Relaxed structures: Zn0.375Cd0.625Se/Cd0.6875Mg0.3125S0.875Te0.125 on InP(001)

Each layer is strained to the substrate's lattice, and an alloy is one quasirandom cell.

Bulk Cd0.6875Mg0.3125S0.875Te0.125, strained in its (001) plane (11 Cd, 5 Mg, 14 S and 2 Te atoms), relaxed in r2SCAN+rVV10:
32
Lattice="8.3226 0 0 0 8.3226 0 0 0 11.7428" pbc="T T T"
Mg 3.981 4.159 0.529
Cd 4.149 0.005 0.677
Cd 0.163 4.293 0.699
Cd 8.317 8.195 0.839
S 2.19 4.179 2.2
Te 6.168 4.19 2.176
S 2.112 8.304 2.241
S 6.199 8.303 2.236
Cd 2.072 2.091 3.672
Cd 2.084 6.23 3.709
Cd 6.269 1.971 3.816
Cd 6.261 6.362 3.865
S 0.049 2.122 5.247
S 4.127 2.063 5.195
S 4.127 6.256 5.209
S 0.049 6.212 5.27
Mg 0.006 4.159 6.65
Cd 4.142 4.171 6.624
Cd 4.136 8.311 6.643
Cd 0.032 0.017 6.691
S 6.271 4.13 8.028
S 6.217 0.007 8.094
S 2.039 4.188 8.081
S 2.113 8.295 8.148
Mg 2.248 2.085 9.35
Mg 6.058 2.086 9.374
Mg 2.085 6.241 9.479
Cd 6.232 6.206 9.545
Te 0.008 2.04 10.873
S 4.137 2.11 10.899
S 4.074 6.218 10.935
S 0.079 6.285 10.89

A superlattice of the two layers (33 Cd, 6 Mg, 21 S, 24 Se, 3 Te and 9 Zn atoms), relaxed in r2SCAN:
96
Lattice="8.3226 0 0 0 8.3226 0 0 0 35.6479" pbc="T T T"
Zn 0.041 0.061 0.768
Cd 0.016 4.122 0.756
Cd 4.168 4.085 0.812
Cd 4.124 0.076 0.906
Se 1.931 0.127 2.329
Se 6.392 0.136 2.253
Se 2.074 4.035 2.4
Se 6.272 4.047 2.382
Cd 6.303 6.296 3.748
Zn 6.31 2.048 3.797
Zn 2.04 2.054 3.837
Cd 2.037 6.265 3.782
Se 4.181 1.962 5.103
Se 0.003 2.086 5.257
Se 4.178 6.343 5.283
Se 8.32 6.238 5.422
Zn 4.177 0.036 6.637
Zn 0.01 0.035 6.664
Zn -0.001 4.128 6.678
Cd 4.165 4.102 6.669
Se 2.094 0.017 7.985
Se 6.249 0.018 7.988
Se 1.963 4.161 8.13
Se 6.362 4.164 8.129
Cd 2.017 2.034 9.667
Cd 6.3 2.042 9.659
Cd 2.025 6.303 9.675
Cd 6.295 6.302 9.671
Se 4.163 2.089 11.164
Se 4.163 6.237 11.219
Se 8.313 1.961 11.339
Se 8.317 6.377 11.385
Cd 4.189 0.03 12.779
Zn 8.296 0.036 12.847
Cd 4.157 4.131 12.801
Cd 8.315 4.147 12.811
Se 1.994 0.118 14.242
Se 6.328 0.092 14.324
Se 2.082 4.069 14.409
Se 6.229 4.056 14.418
Zn 2.069 2.029 15.771
Zn 6.24 2.052 15.823
Cd 2.082 6.322 15.778
Cd 6.232 6.258 15.858
Se 0.016 2.018 17.142
Se 4.128 2.044 17.168
Se 0.027 6.292 17.392
Se 4.124 6.252 17.422
Mg 3.943 4.084 18.721
Cd 0.132 4.078 18.768
Cd 8.308 0.079 18.95
Cd 4.164 0.068 18.965
S 2.125 4.116 20.335
Te 6.169 4.106 20.307
S 2.063 0.033 20.417
S 6.25 0.038 20.437
Cd 2.039 6.216 21.799
Cd 2.066 2.096 21.897
Cd 6.298 6.325 21.944
Cd 6.267 1.985 22.067
S 4.127 6.25 23.268
S 4.116 2.062 23.399
S 0.045 6.195 23.416
S 0.052 2.124 23.467
Mg 0.017 4.17 24.824
Cd 4.143 4.214 24.758
Cd 4.135 8.258 24.776
Cd 0.028 8.309 24.861
S 6.203 0.007 26.245
S 6.269 4.136 26.161
S 2.05 4.2 26.224
S 2.123 8.283 26.299
Mg 2.252 2.092 27.471
Mg 6.055 2.101 27.507
Mg 2.095 6.234 27.623
Cd 6.233 6.201 27.682
Te 0.01 2.054 28.996
S 4.134 2.129 29.022
S 0.085 6.273 29.004
S 4.076 6.19 29.06
Mg 3.978 4.157 30.421
Cd 4.15 8.321 30.496
Cd 0.16 4.302 30.58
Cd 8.318 8.187 30.679
S 6.189 8.265 32.046
S 2.185 4.206 32.089
Te 6.173 4.226 32.073
S 2.124 8.277 32.057
Cd 2.079 2.062 33.473
Cd 6.272 1.934 33.602
Cd 2.12 6.267 33.611
Cd 6.233 6.401 33.776
S 0.051 1.952 35.029
S 4.137 2.046 34.969
S 4.126 6.272 35.165
S 0.056 6.387 35.155
